Relaxed structures from a DFT study of a vacancy of Pb paired with a vacancy of O at the 180° domain wall on (100) in tetragonal PbTiO3

They can include metastable forms and reference structures, such as a clean host or a free molecule. Learned potentials proposed many of the starting structures, and made any amorphous part.

The defect with the wall at one place (O107Pb35Ti36), relaxed in r2SCAN+rVV10:
178
Lattice="8.2658 0 0 0 7.8106 0 0.0004 0.0001 35.1343" pbc="T T T"
O 1.987 1.868 0.006
O 6.123 1.866 0.006
O 1.989 5.772 0.005
O 6.121 5.774 0.006
O 0.047 1.914 1.94
O 4.18 1.914 1.938
Ti 1.859 1.998 1.934
Ti 5.992 1.998 1.934
O 0.048 5.82 1.938
O 4.18 5.819 1.939
Ti 1.859 5.904 1.933
Ti 5.992 5.903 1.934
O 2.113 3.874 1.984
O 6.246 3.874 1.984
O 2.114 7.78 1.984
O 6.246 7.779 1.985
Pb 3.749 0.024 3.878
Pb 7.882 0.024 3.878
O 2.167 1.922 3.921
O 6.297 1.921 3.921
Pb 3.749 3.927 3.878
Pb 7.882 3.928 3.878
O 2.166 5.827 3.92
O 6.298 5.827 3.92
Ti 1.854 1.945 5.85
Ti 5.99 1.945 5.849
Ti 1.855 5.851 5.846
Ti 5.989 5.85 5.847
O 0.084 1.933 5.869
O 4.218 1.933 5.875
O 2.178 3.887 5.882
O 6.312 3.887 5.882
O 0.084 5.838 5.869
O 4.218 5.838 5.872
O 2.178 7.793 5.881
O 6.312 7.793 5.884
O 2.181 1.935 7.832
O 6.324 1.937 7.831
Pb 3.768 3.896 7.788
Pb 7.899 3.897 7.791
O 2.184 5.841 7.828
O 6.323 5.838 7.828
Pb 3.767 7.801 7.788
Pb 7.899 7.8 7.79
O 0.106 1.938 9.808
Ti 1.88 1.941 9.767
O 4.234 1.937 9.78
Ti 6.004 1.94 9.764
O 2.201 3.89 9.793
O 6.329 3.888 9.793
O 0.107 5.841 9.785
Ti 1.875 5.846 9.755
O 4.236 5.843 9.775
Ti 6.004 5.847 9.759
O 2.2 7.796 9.796
O 6.328 7.797 9.786
Pb 3.786 0.011 11.698
Pb 7.918 0.014 11.694
O 2.237 1.939 11.741
O 6.317 1.931 11.749
Pb 3.787 3.879 11.698
Pb 7.914 3.874 11.693
O 2.213 5.842 11.737
O 6.323 5.846 11.737
O 0.124 1.926 13.642
Ti 1.877 5.85 13.643
Ti 1.886 1.952 13.706
Ti 6.036 1.951 13.712
O 2.216 3.898 13.692
O 6.348 3.892 13.695
O 4.259 5.838 13.742
Ti 6.048 5.849 13.66
O 0.106 5.859 13.677
O 2.221 7.792 13.688
O 6.353 7.793 13.713
O 4.267 1.94 13.76
Pb 7.943 3.96 15.619
Pb 3.835 4.063 15.572
O 2.211 5.844 15.638
O 6.389 5.821 15.624
Pb 3.788 7.729 15.569
Pb 7.934 7.777 15.584
O 2.092 1.915 15.671
O 6.456 1.934 15.674
O 6.285 0.028 17.503
O 2.166 0.008 17.563
Ti 5.978 1.944 17.626
Ti 2.317 2.013 17.602
O 4.163 2.008 17.569
O 6.482 3.792 17.55
O 2.052 3.853 17.571
O 4.306 5.798 17.559
O 0.072 5.855 17.576
Ti 1.827 5.935 17.616
Ti 6.094 5.971 17.625
O 2.106 1.905 19.486
O 6.335 1.953 19.46
Pb 7.952 4.017 19.538
O 6.272 5.734 19.52
O 2.212 5.825 19.525
Pb 3.916 4.109 19.682
Pb 3.771 7.78 19.664
O 4.257 1.905 21.423
Ti 1.841 2.007 21.427
Ti 6.106 1.982 21.373
O 2.138 3.886 21.436
O 4.255 5.802 21.449
Ti 6.154 5.993 21.438
O 6.292 3.849 21.465
O 0.027 5.793 21.502
Ti 1.833 5.915 21.495
O 2.163 7.781 21.468
O 6.216 7.79 21.546
O 0.056 1.964 21.56
Pb 4.262 4.096 23.348
Pb 0.048 0.202 23.422
Pb 4.187 0.224 23.353
O 2.048 1.864 23.407
O 6.135 1.904 23.433
Pb 8.236 4.043 23.421
O 6.171 5.737 23.424
O 2.003 5.793 23.405
O 8.134 1.916 25.321
Ti 2.208 2.003 25.326
Ti 6.316 1.994 25.328
O 4.003 5.819 25.33
Ti 2.206 5.895 25.336
O 4.01 1.924 25.356
O 1.919 3.881 25.388
O 6.064 3.881 25.409
O 8.131 5.833 25.355
Ti 6.329 5.909 25.351
O 1.919 7.784 25.386
O 6.058 7.785 25.383
Pb 0.316 0.026 27.281
Pb 4.437 0.032 27.293
O 1.886 1.927 27.324
O 6.02 1.918 27.334
Pb 0.312 3.93 27.287
Pb 4.441 3.928 27.29
O 1.894 5.831 27.323
O 6.011 5.839 27.331
O 3.968 1.933 29.282
O 8.105 1.935 29.287
Ti 2.196 1.956 29.255
Ti 6.333 1.955 29.255
O 1.873 3.891 29.286
O 6.006 3.891 29.286
O 3.969 5.84 29.289
O 8.103 5.839 29.28
Ti 2.198 5.861 29.258
Ti 6.331 5.862 29.26
O 1.875 7.796 29.285
O 6.005 7.796 29.295
Pb 0.289 0.031 31.194
Pb 4.422 0.031 31.196
O 1.869 1.926 31.234
O 5.999 1.929 31.236
Pb 0.289 3.934 31.194
Pb 4.423 3.934 31.195
O 1.867 5.832 31.234
O 6.003 5.829 31.235
O 3.968 1.923 33.227
O 8.101 1.923 33.224
Ti 2.158 2.006 33.176
Ti 6.292 2.006 33.175
O 1.891 3.881 33.186
O 6.024 3.881 33.189
O 3.968 5.828 33.225
O 8.102 5.828 33.226
Ti 2.159 5.911 33.175
Ti 6.292 5.911 33.177
O 1.891 7.786 33.186
O 6.024 7.786 33.185
Pb 4.115 0.186 35.097
Pb 8.246 0.187 35.098
Pb 4.115 4.091 35.096
Pb 8.248 4.091 35.097
